Relaxed structures from a DFT study of Al on Sc's site in Sc2O3 (Ia-3)

They can include metastable forms and reference structures, such as a clean host or a free molecule. Learned potentials proposed many of the starting structures, and made any amorphous part.

The perfect supercell (96 O and 64 Sc atoms), relaxed in HSE06:
160
Lattice="0 9.8249 9.8249 -9.8249 -9.8249 0 0 -9.8249 9.8249" pbc="T T T"
O -1.518 -1.165 1.07
O -3.844 -3.395 1.166
O -6.079 -5.982 1.518
Sc -7.369 -7.369 2.457
Sc -4.56 -4.912 2.457
Sc -2.457 -2.456 2.457
Sc -0.354 0 2.457
O -8.66 -8.756 3.396
O -6.079 -3.843 3.396
O -3.748 -1.069 3.396
O -5.982 -8.308 3.748
O -3.844 -6.43 3.747
O -1.07 -1.517 3.748
O -8.309 -6.078 3.844
O -3.396 -3.747 3.844
O -1.518 1.165 3.844
Sc -4.913 -2.456 4.559
Sc -0.001 2.456 4.559
Sc -7.369 -9.471 4.913
Sc -2.457 -5.266 4.913
Sc -7.37 -4.559 4.913
Sc -2.457 -0.354 4.913
Sc -4.913 -7.368 5.266
Sc -0.001 -2.456 5.267
O -8.309 -10.99 5.982
O -3.396 -8.659 5.982
O -6.43 -6.078 5.982
O -1.517 -3.747 5.982
O -3.396 1.166 5.982
O -8.757 -8.308 6.079
O -1.07 -6.429 6.078
O -5.982 -3.395 6.078
O -3.844 -1.517 6.078
O -1.07 3.396 6.078
O -8.66 -13.668 6.43
O -6.079 -8.756 6.43
O -3.748 -5.982 6.43
O -8.66 -3.843 6.43
O -1.166 -1.069 6.43
Sc -7.369 -12.281 7.369
Sc -9.472 -9.825 7.369
Sc -4.56 -9.825 7.369
Sc -7.369 -7.369 7.369
Sc -2.457 -7.369 7.369
Sc -5.267 -4.912 7.369
Sc -0.354 -4.912 7.369
Sc -7.369 -2.456 7.369
Sc -2.457 -2.456 7.369
Sc -4.56 0 7.369
Sc -2.457 2.456 7.369
Sc -0.354 4.912 7.369
O -8.66 -15.807 8.309
O -6.079 -10.894 8.309
O -1.166 -8.756 8.308
O -8.66 -5.982 8.309
O -3.748 -3.843 8.308
O -6.079 -1.069 8.309
O -1.166 1.069 8.308
O -8.756 -11.342 8.66
O -3.844 -8.308 8.66
O -5.982 -6.43 8.66
O -1.07 -3.396 8.66
O -8.757 -1.517 8.66
O -3.844 1.517 8.66
O -1.07 6.429 8.66
O -6.43 -13.572 8.756
O -3.396 -10.99 8.756
O -8.309 -8.66 8.756
O -1.518 -6.078 8.756
O -6.43 -3.747 8.756
O -3.396 -1.165 8.756
O -1.518 3.747 8.756
Sc -4.913 -12.281 9.472
Sc -0.001 -7.369 9.472
Sc -4.913 -2.456 9.472
Sc -0.001 2.456 9.472
Sc -7.37 -15.091 9.826
Sc -7.369 -10.178 9.826
Sc -2.457 -9.471 9.825
Sc -7.37 -5.266 9.826
Sc -2.457 -4.559 9.825
Sc -7.369 -0.353 9.826
Sc -2.457 0.354 9.825
Sc -2.457 5.266 9.825
Sc -4.913 -7.368 10.179
Sc -0.001 -2.456 10.179
Sc -4.913 2.456 10.179
Sc -0.001 7.369 10.179
O -8.309 -13.572 10.894
O -6.43 -8.659 10.895
O -3.396 -6.078 10.895
O -8.309 -3.747 10.895
O -1.518 -1.165 10.895
O -6.43 1.166 10.895
O -3.396 3.747 10.895
O -8.756 -16.254 10.991
O -5.982 -11.342 10.991
O -1.07 -8.308 10.991
O -8.756 -6.429 10.991
O -3.844 -3.395 10.991
O -5.982 -1.517 10.991
O -1.07 1.517 10.991
O -8.66 -10.894 11.343
O -3.748 -8.756 11.342
O -6.079 -5.981 11.342
O -1.166 -3.843 11.342
O -8.66 -1.069 11.342
O -3.748 1.069 11.342
O -1.166 5.982 11.342
Sc -9.472 -14.737 12.282
Sc -7.369 -12.281 12.282
Sc -5.266 -9.825 12.282
Sc -7.369 -7.369 12.282
Sc -2.457 -7.369 12.282
Sc -9.472 -4.912 12.282
Sc -4.559 -4.912 12.282
Sc -7.369 -2.456 12.282
Sc -2.457 -2.456 12.282
Sc -5.267 0 12.282
Sc -0.354 0 12.282
Sc -2.457 2.456 12.282
O -8.66 -8.756 13.221
O -1.166 -5.982 13.221
O -6.079 -3.843 13.221
O -3.748 -1.069 13.221
O -1.166 3.843 13.221
O -8.756 -13.221 13.572
O -5.982 -8.308 13.573
O -3.844 -6.429 13.572
O -8.756 -3.396 13.573
O -1.07 -1.517 13.572
O -6.43 -10.99 13.669
O -8.309 -6.078 13.669
O -3.396 -3.747 13.669
O -6.43 -1.165 13.669
O -1.518 1.165 13.669
Sc -4.913 -2.456 14.384
Sc -0.001 2.456 14.385
Sc -7.369 -9.471 14.738
Sc -2.457 -5.266 14.738
Sc -7.37 -4.559 14.738
Sc -2.457 -0.353 14.738
Sc -4.913 -7.368 15.091
Sc -0.001 -2.456 15.091
O -8.309 -10.99 15.807
O -6.43 -6.078 15.807
O -1.518 -3.747 15.807
O -8.757 -8.308 15.903
O -5.982 -3.395 15.903
O -3.844 -1.517 15.903
O -6.079 -8.756 16.255
O -3.748 -5.982 16.255
O -1.166 -1.069 16.255
Sc -9.472 -9.825 17.194
Sc -7.369 -7.369 17.194
Sc -5.267 -4.912 17.194
Sc -2.457 -2.456 17.194
O -3.748 -3.843 18.133
O -5.982 -6.43 18.485
O -8.309 -8.659 18.581

A periodic cell (1 Al, 96 O and 63 Sc atoms, charge +1, net moment 1 μB), relaxed in HSE06:
160
Lattice="0 9.8249 9.8249 -9.8249 -9.8249 0 0 -9.8249 9.8249" pbc="T T T"
O -1.527 -1.185 1.078
O -4.078 -3.231 1.299
O -6.066 -5.987 1.523
Sc -7.371 -7.376 2.449
Sc -0.35 0.005 2.448
Sc -4.582 -4.954 2.51
Sc -2.414 -2.449 2.5
O -8.659 -8.759 3.389
O -6.077 -3.851 3.41
O -3.732 -1.082 3.395
O -5.983 -8.308 3.741
O -3.838 -6.442 3.727
O -1.067 -1.53 3.744
O -8.307 -6.082 3.841
O -3.39 -3.754 3.85
O -1.515 1.16 3.843
Sc -9.823 -7.373 4.559
Sc -4.911 -2.457 4.569
Sc -7.368 -9.475 4.905
Sc -2.454 -5.264 4.931
Sc -7.372 -4.567 4.918
Sc -2.457 -0.343 4.924
Sc -9.824 -12.289 5.271
Sc -4.913 -7.38 5.264
O -8.311 -10.995 5.974
O -3.392 -8.668 5.981
O -6.426 -6.084 5.98
O -1.52 -3.745 5.989
O -3.396 1.18 5.987
O -8.753 -8.312 6.076
O -1.07 -6.43 6.083
O -5.983 -3.397 6.084
O -3.847 -1.505 6.082
O -1.069 3.391 6.088
O -8.657 -13.671 6.419
O -6.072 -8.761 6.421
O -3.75 -5.988 6.424
O -8.661 -3.845 6.427
O -1.167 -1.065 6.426
Sc -0.337 4.903 7.349
Sc -7.377 -12.286 7.351
Sc -9.474 -9.824 7.363
Sc -4.55 -9.826 7.356
Sc -7.362 -7.374 7.364
Sc -2.456 -7.37 7.374
Sc -5.266 -4.914 7.372
Sc -0.355 -4.912 7.375
Sc -7.37 -2.456 7.37
Sc -2.46 -2.45 7.377
Sc -4.567 0.006 7.375
Sc -2.463 2.462 7.369
O -8.661 -15.803 8.311
O -6.085 -10.889 8.297
O -1.171 -8.76 8.31
O -8.661 -5.994 8.305
O -3.75 -3.839 8.308
O -6.089 -1.068 8.307
O -1.165 1.087 8.307
O -6.423 -13.57 8.735
O -8.755 -11.343 8.654
O -3.397 -11.006 8.741
O -3.845 -8.318 8.661
O -5.985 -6.431 8.661
O -1.071 -3.392 8.662
O -8.783 -1.531 8.654
O -3.842 1.535 8.66
O -1.093 6.347 8.668
O -8.306 -8.665 8.758
O -1.52 -6.078 8.757
O -6.438 -3.747 8.765
O -3.402 -1.153 8.763
O -1.53 3.775 8.799
Sc -4.945 -12.26 9.41
Sc -9.813 -7.372 9.472
Sc -0.004 -7.37 9.472
Sc -4.917 -2.453 9.474
Al -2.311 5.133 9.715
Sc -7.376 -15.087 9.825
Sc -7.376 -10.173 9.817
Sc -2.462 -9.478 9.826
Sc -7.375 -5.265 9.823
Sc -2.458 -4.557 9.827
Sc -7.374 -0.351 9.827
Sc -2.456 0.369 9.824
Sc -0.033 7.354 10.146
Sc -4.913 -7.369 10.178
Sc 0 -2.453 10.178
Sc -4.9 2.5 10.165
O -3.345 3.965 10.82
O -8.302 -13.57 10.893
O -6.425 -8.674 10.899
O -3.399 -6.078 10.896
O -8.375 -3.752 10.886
O -1.513 -1.152 10.895
O -6.415 1.175 10.875
O -8.752 -16.253 10.988
O -5.945 -11.369 10.989
O -1.071 -8.316 10.988
O -8.759 -6.432 10.992
O -3.844 -3.391 10.991
O -5.99 -1.513 10.99
O -1.063 1.53 10.987
O -1.353 5.889 11.188
O -8.644 -10.892 11.342
O -3.744 -8.757 11.344
O -6.084 -5.981 11.339
O -1.164 -3.837 11.344
O -8.673 -1.075 11.33
O -3.738 1.151 11.337
Sc -9.473 -14.739 12.281
Sc -7.371 -12.288 12.289
Sc -5.255 -9.822 12.288
Sc -7.367 -7.37 12.282
Sc -2.458 -7.368 12.283
Sc -9.501 -4.928 12.263
Sc -4.563 -4.909 12.279
Sc -7.386 -2.453 12.275
Sc -2.456 -2.452 12.278
Sc -5.26 0.015 12.272
Sc -0.351 0.006 12.283
Sc -2.421 2.496 12.263
O -8.658 -8.754 13.224
O -1.165 -5.983 13.223
O -6.089 -3.84 13.218
O -3.745 -1.054 13.217
O -1.165 3.864 13.231
O -8.754 -13.221 13.571
O -5.977 -8.307 13.574
O -3.844 -6.425 13.577
O -8.786 -3.406 13.553
O -1.066 -1.506 13.578
O -6.42 -10.992 13.665
O -8.315 -6.071 13.654
O -3.397 -3.742 13.663
O -6.432 -1.164 13.656
O -1.524 1.184 13.653
Sc -9.822 -7.367 14.389
Sc -4.914 -2.457 14.38
Sc -7.368 -9.474 14.738
Sc -2.455 -5.261 14.73
Sc -7.367 -4.564 14.731
Sc -2.456 -0.357 14.736
Sc -4.917 -7.361 15.091
Sc 0 -2.456 15.089
O -8.312 -10.991 15.805
O -6.423 -6.07 15.82
O -1.521 -3.75 15.812
O -8.758 -8.307 15.902
O -5.957 -3.405 15.915
O -3.831 -1.546 15.913
O -6.081 -8.75 16.255
O -3.739 -5.954 16.268
O -1.172 -1.092 16.278
Sc -9.476 -9.825 17.195
Sc -7.377 -7.37 17.193
Sc -5.25 -4.932 17.223
Sc -2.43 -2.473 17.218
O -3.658 -3.957 18.415
O -5.991 -6.425 18.485
O -8.316 -8.663 18.579

A periodic cell (1 Al, 96 O and 63 Sc atoms), relaxed in HSE06:
160
Lattice="0 9.8249 9.8249 -9.8249 -9.8249 0 0 -9.8249 9.8249" pbc="T T T"
O -3.846 -3.392 1.137
O -1.521 -1.163 1.08
O -6.079 -5.983 1.515
Sc -4.558 -4.915 2.445
Sc -7.371 -7.37 2.455
Sc -2.457 -2.457 2.453
Sc -0.354 0.003 2.458
O -8.662 -8.753 3.399
O -6.082 -3.846 3.394
O -3.748 -1.075 3.395
O -5.984 -8.31 3.746
O -3.846 -6.432 3.744
O -1.073 -1.52 3.748
O -8.31 -6.079 3.842
O -3.397 -3.75 3.831
O -1.518 1.168 3.846
Sc -4.916 -2.46 4.556
Sc -0.004 2.466 4.564
Sc -7.367 -9.473 4.914
Sc -2.46 -5.269 4.909
Sc -7.381 -4.558 4.91
Sc -2.458 -0.355 4.913
Sc -4.915 -7.38 5.267
Sc -0.001 -2.456 5.268
O -8.308 -10.99 5.987
O -3.392 -8.688 5.98
O -6.432 -6.081 5.979
O -1.52 -3.748 5.98
O -3.393 1.164 5.985
O -8.76 -8.306 6.081
O -1.075 -6.43 6.078
O -5.995 -3.396 6.075
O -3.845 -1.52 6.077
O -1.069 3.429 6.082
O -8.661 -13.665 6.433
O -6.07 -8.768 6.427
O -3.751 -5.994 6.429
O -8.689 -3.845 6.433
O -1.165 -1.068 6.433
Sc -7.366 -12.282 7.369
Sc -4.517 -9.861 7.352
Sc -9.469 -9.822 7.372
Sc -7.369 -7.369 7.369
Sc -2.457 -7.372 7.369
Sc -5.27 -4.916 7.366
Sc -0.356 -4.913 7.368
Sc -7.373 -2.456 7.368
Sc -2.457 -2.456 7.369
Sc -4.558 0 7.369
Sc -2.456 2.459 7.368
Sc -0.397 4.948 7.385
O -8.657 -15.804 8.308
O -6.05 -10.892 8.304
O -1.163 -8.745 8.305
O -8.669 -5.97 8.31
O -3.749 -3.845 8.305
O -6.078 -1.073 8.305
O -1.163 1.081 8.309
O -1.162 6.539 8.611
O -8.744 -11.341 8.662
O -3.287 -11.039 8.663
O -3.845 -8.341 8.656
O -5.979 -6.432 8.656
O -1.068 -3.393 8.661
O -8.746 -1.52 8.662
O -3.839 1.517 8.66
O -6.397 -13.569 8.757
O -8.307 -8.657 8.758
O -1.521 -6.077 8.753
O -6.431 -3.748 8.751
O -3.393 -1.165 8.757
O -1.521 3.776 8.758
Sc -4.877 -12.265 9.429
Sc -9.823 -17.192 9.472
Sc -9.823 -7.358 9.47
Sc -4.913 -2.457 9.47
Sc -7.36 -15.086 9.822
Sc -7.358 -10.18 9.827
Sc -2.445 -9.492 9.804
Sc -7.371 -5.265 9.823
Sc -2.456 -4.557 9.825
Sc -7.367 -0.353 9.828
Sc -2.454 0.356 9.828
Sc -2.473 5.309 9.789
Sc -9.822 -12.278 10.182
Sc -4.91 -7.378 10.174
Sc -4.911 2.458 10.177
Sc -0.021 7.381 10.158
O -8.307 -13.569 10.891
O -6.428 -8.659 10.895
O -3.396 -6.081 10.891
O -8.317 -3.743 10.884
O -1.517 -1.163 10.906
O -6.426 1.164 10.897
O -3.398 3.756 10.882
O -8.754 -16.251 10.989
O -5.97 -11.34 10.981
O -1.068 -8.31 10.987
O -8.755 -6.428 10.991
O -3.841 -3.392 10.989
O -5.98 -1.517 10.993
O -1.067 1.519 10.994
O -8.657 -10.892 11.344
O -3.743 -8.766 11.334
O -6.077 -5.984 11.338
O -1.166 -3.838 11.343
O -8.664 -1.068 11.339
O -3.744 1.066 11.344
O -1.17 5.981 11.309
Sc -9.474 -14.735 12.283
Sc -7.369 -12.281 12.281
Sc -5.265 -9.827 12.28
Sc -7.368 -7.367 12.283
Sc -2.457 -7.369 12.281
Sc -9.477 -4.909 12.272
Sc -4.56 -4.915 12.28
Sc -7.369 -2.456 12.281
Sc -2.457 -2.456 12.284
Sc -5.262 -0.003 12.291
Sc -0.355 0.002 12.293
Sc -2.457 2.456 12.281
O -8.659 -8.755 13.222
O -1.17 -5.972 13.229
O -6.075 -3.845 13.223
O -1.169 3.846 13.219
O -3.744 -1.068 13.254
O -8.768 -13.223 13.581
O -5.985 -8.312 13.574
O -3.846 -6.427 13.576
O -8.759 -3.395 13.569
O -1.068 -1.521 13.601
O -6.432 -10.994 13.671
O -8.312 -6.076 13.666
O -3.393 -3.75 13.658
O -6.422 -1.17 13.678
O -1.515 1.156 13.68
Sc -4.893 -2.469 14.405
Sc -0.003 2.454 14.386
Sc -7.379 -9.476 14.741
Sc -7.371 -4.559 14.735
Sc -2.469 -5.245 14.758
Sc -2.441 -0.396 14.774
Sc -4.916 -7.37 15.091
Sc -0.037 -2.473 15.134
O -8.342 -10.994 15.806
O -6.427 -6.074 15.805
O -8.766 -8.316 15.907
O -1.627 -3.698 15.899
O -5.993 -3.392 15.9
O -3.751 -1.626 15.952
O -6.082 -8.759 16.255
O -3.751 -5.992 16.258
O -1.215 -1.162 16.364
Sc -9.493 -9.846 17.206
Sc -7.369 -7.369 17.194
Sc -5.246 -4.892 17.182
Al -2.457 -2.457 17.194
O -3.699 -3.751 18.023
O -5.972 -6.422 18.48
O -8.311 -8.663 18.582

A periodic cell (1 Al, 96 O and 63 Sc atoms, charge -1, net moment 1 μB), relaxed in HSE06:
160
Lattice="0 9.8249 9.8249 -9.8249 -9.8249 0 0 -9.8249 9.8249" pbc="T T T"
O -1.516 -1.158 1.058
O -3.844 -3.389 1.166
O -6.092 -5.968 1.509
Sc -7.392 -7.366 2.446
Sc -0.363 -0.003 2.448
Sc -4.562 -4.909 2.464
Sc -2.458 -2.457 2.456
O -8.689 -8.757 3.392
O -6.082 -3.84 3.398
O -3.746 -1.064 3.394
O -1.07 -1.519 3.747
O -6.08 -8.242 3.757
O -3.852 -6.384 3.771
O -8.329 -6.073 3.843
O -1.529 1.162 3.837
O -3.396 -3.74 3.856
Sc -4.914 -2.46 4.561
Sc -0.003 2.455 4.556
Sc -7.366 -9.455 4.91
Sc -7.36 -4.574 4.923
Sc -2.457 -0.358 4.912
Sc -2.472 -5.299 4.951
Sc -9.822 -12.289 5.268
Sc -4.796 -7.486 5.252
O -8.312 -10.991 5.982
O -6.412 -6.08 5.985
O -1.519 -3.767 5.979
O -3.393 1.163 5.98
O -8.746 -8.305 6.077
O -1.142 -6.523 6.131
O -5.972 -3.402 6.08
O -3.84 -1.517 6.077
O -1.069 3.393 6.081
O -3.215 -8.603 6.172
O -8.667 -13.677 6.428
O -6.037 -8.771 6.431
O -8.662 -3.841 6.43
O -1.165 -1.077 6.431
O -3.685 -6.081 6.535
Sc -0.393 -4.947 7.348
Sc -7.364 -12.276 7.363
Sc -9.466 -9.824 7.368
Sc -4.507 -9.786 7.392
Sc -7.346 -7.359 7.351
Al -2.447 -7.365 7.387
Sc -5.241 -4.957 7.359
Sc -7.37 -2.459 7.37
Sc -2.46 -2.461 7.372
Sc -4.557 -0.002 7.371
Sc -2.456 2.455 7.371
Sc -0.354 4.917 7.37
O -1.203 -8.664 8.227
O -8.688 -15.804 8.3
O -6.068 -10.884 8.314
O -8.66 -5.984 8.307
O -3.749 -3.836 8.297
O -6.079 -1.067 8.307
O -1.163 1.07 8.301
O -3.753 -8.199 8.647
O -3.847 1.522 8.648
O -8.756 -11.346 8.654
O -5.989 -6.436 8.665
O -1.624 -6.129 8.665
O -1.069 -3.428 8.651
O -8.761 -1.509 8.66
O -1.075 6.43 8.659
O -6.433 -13.567 8.755
O -3.39 -10.963 8.759
O -8.306 -8.662 8.752
O -6.428 -3.755 8.754
O -3.393 -1.167 8.751
O -1.521 3.747 8.758
Sc -0.032 -7.355 9.431
Sc -4.911 -12.271 9.467
Sc -4.921 -2.455 9.482
Sc -0.001 2.453 9.476
Sc -7.383 -15.088 9.825
Sc -7.366 -10.177 9.822
Sc -2.439 -9.427 9.795
Sc -7.37 -5.263 9.824
Sc -2.473 -4.585 9.798
Sc -7.358 -0.346 9.841
Sc -2.453 0.352 9.826
Sc -2.463 5.264 9.829
Sc -4.894 -7.36 10.165
Sc -9.824 -2.454 10.176
Sc -0.002 -2.468 10.169
Sc -4.919 2.46 10.176
O -8.305 -13.567 10.895
O -6.422 -8.657 10.887
O -3.392 -6.082 10.907
O -8.311 -3.746 10.898
O -1.508 -1.179 10.88
O -6.428 1.178 10.899
O -3.408 3.749 10.907
O -8.786 -16.235 10.972
O -5.98 -11.341 10.993
O -1.068 -8.303 10.97
O -8.759 -6.429 10.995
O -3.843 -3.421 10.978
O -5.985 -1.518 10.991
O -1.073 1.509 10.99
O -8.656 -10.897 11.335
O -3.745 -8.761 11.323
O -6.076 -5.98 11.341
O -1.163 -3.872 11.315
O -8.661 -1.066 11.344
O -3.745 1.07 11.301
O -1.17 5.98 11.344
Sc -9.477 -14.735 12.281
Sc -7.373 -12.282 12.287
Sc -5.264 -9.824 12.275
Sc -7.369 -7.368 12.282
Sc -2.46 -7.372 12.282
Sc -9.481 -4.916 12.293
Sc -4.558 -4.915 12.281
Sc -2.446 -2.477 12.278
Sc -7.351 -2.438 12.274
Sc -0.346 -0.005 12.279
Sc -2.501 2.414 12.332
Sc -5.216 0.073 12.38
O -8.646 -8.76 13.219
O -1.173 -5.987 13.221
O -6.076 -3.839 13.221
O -3.748 -1.168 13.159
O -1.17 3.847 13.263
O -8.759 -13.216 13.572
O -5.977 -8.308 13.572
O -3.845 -6.444 13.575
O -8.754 -3.394 13.573
O -1.076 -1.51 13.564
O -6.427 -10.988 13.668
O -8.309 -6.078 13.674
O -3.392 -3.775 13.67
O -6.423 -1.15 13.683
O -1.469 1.169 13.661
Sc -4.906 -2.455 14.376
Sc -0.017 2.45 14.406
Sc -7.369 -9.472 14.737
Sc -2.459 -5.274 14.74
Sc -7.371 -4.557 14.736
Sc -2.541 -0.274 14.69
Sc -4.915 -7.371 15.096
Sc -0.017 -2.437 15.087
O -8.31 -10.984 15.805
O -6.432 -6.078 15.809
O -1.524 -3.749 15.807
O -8.743 -8.305 15.903
O -5.981 -3.398 15.904
O -3.859 -1.477 15.895
O -6.076 -8.754 16.259
O -3.751 -5.983 16.259
O -1.165 -1.078 16.266
Sc -9.501 -9.811 17.181
Sc -7.375 -7.373 17.196
Sc -5.27 -4.908 17.196
Sc -2.45 -2.435 17.176
O -3.752 -3.831 18.131
O -5.995 -6.426 18.482
O -8.333 -8.653 18.587

The perfect supercell (96 O and 64 Sc atoms), relaxed in DD-r2SCAN (23.5% exact exchange):
160
Lattice="0 9.7988 9.7988 -9.7988 -9.7988 0 0 -9.7988 9.7988" pbc="T T T"
O -1.514 -1.163 1.066
O -3.835 -3.386 1.163
O -6.063 -5.965 1.514
Sc -7.35 -7.349 2.45
Sc -4.55 -4.899 2.45
Sc -2.45 -2.45 2.45
Sc -0.351 0 2.45
O -8.637 -8.733 3.386
O -6.063 -3.834 3.386
O -3.737 -1.066 3.387
O -5.966 -8.286 3.737
O -3.835 -6.413 3.737
O -1.066 -1.513 3.737
O -8.286 -6.062 3.834
O -3.387 -3.737 3.834
O -1.514 1.163 3.834
Sc -4.9 -2.45 4.549
Sc -0.001 2.45 4.549
Sc -7.35 -9.448 4.9
Sc -2.45 -5.25 4.9
Sc -7.35 -4.549 4.9
Sc -2.451 -0.35 4.9
Sc -4.9 -7.349 5.25
Sc -0.001 -2.449 5.25
O -8.286 -10.961 5.966
O -3.387 -8.636 5.966
O -6.413 -6.062 5.965
O -1.514 -3.736 5.965
O -3.387 1.163 5.965
O -8.734 -8.285 6.063
O -1.066 -6.412 6.063
O -5.966 -3.386 6.063
O -3.834 -1.513 6.063
O -1.066 3.386 6.063
O -8.637 -13.632 6.413
O -6.063 -8.733 6.413
O -3.737 -5.965 6.413
O -8.637 -3.834 6.413
O -1.163 -1.065 6.413
Sc -7.35 -12.248 7.35
Sc -9.449 -9.799 7.35
Sc -4.55 -9.799 7.35
Sc -7.35 -7.349 7.349
Sc -2.45 -7.349 7.35
Sc -5.25 -4.899 7.35
Sc -0.351 -4.899 7.35
Sc -7.35 -2.45 7.35
Sc -2.45 -2.45 7.35
Sc -4.55 0 7.35
Sc -2.45 2.45 7.35
Sc -0.351 4.899 7.35
O -8.637 -15.764 8.286
O -6.063 -10.864 8.286
O -1.163 -8.733 8.286
O -8.637 -5.965 8.286
O -3.737 -3.834 8.286
O -6.063 -1.066 8.286
O -1.163 1.066 8.286
O -8.734 -11.312 8.637
O -3.834 -8.286 8.637
O -5.966 -6.413 8.636
O -1.066 -3.386 8.637
O -8.734 -1.513 8.636
O -3.834 1.513 8.637
O -1.066 6.413 8.637
O -6.413 -13.535 8.734
O -3.387 -10.962 8.734
O -8.286 -8.636 8.734
O -1.514 -6.062 8.734
O -6.413 -3.737 8.734
O -3.387 -1.163 8.734
O -1.514 3.737 8.734
Sc -4.9 -12.249 9.449
Sc -0.001 -7.349 9.449
Sc -4.9 -2.45 9.449
Sc -0.001 2.45 9.449
Sc -7.35 -15.049 9.8
Sc -7.349 -10.149 9.799
Sc -2.451 -9.448 9.799
Sc -7.35 -5.25 9.799
Sc -2.45 -4.549 9.799
Sc -7.35 -0.35 9.799
Sc -2.451 0.35 9.799
Sc -2.45 5.25 9.799
Sc -4.9 -7.349 10.15
Sc -0.001 -2.449 10.15
Sc -4.9 2.45 10.15
Sc -0.001 7.349 10.15
O -8.286 -13.535 10.865
O -6.413 -8.636 10.865
O -3.387 -6.062 10.865
O -8.286 -3.737 10.865
O -1.514 -1.163 10.865
O -6.413 1.163 10.865
O -3.387 3.737 10.865
O -8.734 -16.211 10.962
O -5.966 -11.312 10.962
O -1.066 -8.285 10.962
O -8.734 -6.413 10.962
O -3.835 -3.386 10.962
O -5.966 -1.513 10.962
O -1.066 1.514 10.962
O -8.637 -10.864 11.313
O -3.737 -8.733 11.313
O -6.063 -5.965 11.313
O -1.164 -3.834 11.313
O -8.637 -1.066 11.313
O -3.737 1.066 11.313
O -1.163 5.965 11.313
Sc -9.449 -14.698 12.249
Sc -7.35 -12.248 12.249
Sc -5.25 -9.799 12.249
Sc -7.35 -7.349 12.249
Sc -2.45 -7.349 12.249
Sc -9.449 -4.899 12.249
Sc -4.549 -4.899 12.249
Sc -7.35 -2.45 12.249
Sc -2.45 -2.45 12.249
Sc -5.25 0 12.249
Sc -0.351 0 12.249
Sc -2.45 2.45 12.249
O -8.637 -8.733 13.185
O -1.164 -5.965 13.185
O -6.063 -3.834 13.185
O -3.737 -1.065 13.186
O -1.163 3.834 13.185
O -8.734 -13.185 13.536
O -5.966 -8.286 13.536
O -3.835 -6.413 13.536
O -8.734 -3.386 13.536
O -1.066 -1.513 13.536
O -6.413 -10.962 13.633
O -8.286 -6.062 13.633
O -3.387 -3.737 13.633
O -6.413 -1.163 13.633
O -1.514 1.163 13.633
Sc -4.9 -2.45 14.348
Sc 0 2.45 14.348
Sc -7.35 -9.448 14.699
Sc -2.45 -5.25 14.699
Sc -7.35 -4.549 14.699
Sc -2.451 -0.35 14.699
Sc -4.9 -7.349 15.049
Sc -0.001 -2.45 15.049
O -8.286 -10.961 15.764
O -6.413 -6.062 15.764
O -1.514 -3.737 15.764
O -8.734 -8.285 15.862
O -5.965 -3.386 15.862
O -3.834 -1.513 15.862
O -6.063 -8.733 16.212
O -3.737 -5.965 16.212
O -1.163 -1.065 16.212
Sc -9.449 -9.799 17.148
Sc -7.35 -7.349 17.149
Sc -5.251 -4.899 17.149
Sc -2.45 -2.45 17.148
O -3.737 -3.834 18.085
O -5.965 -6.413 18.435
O -8.286 -8.636 18.533
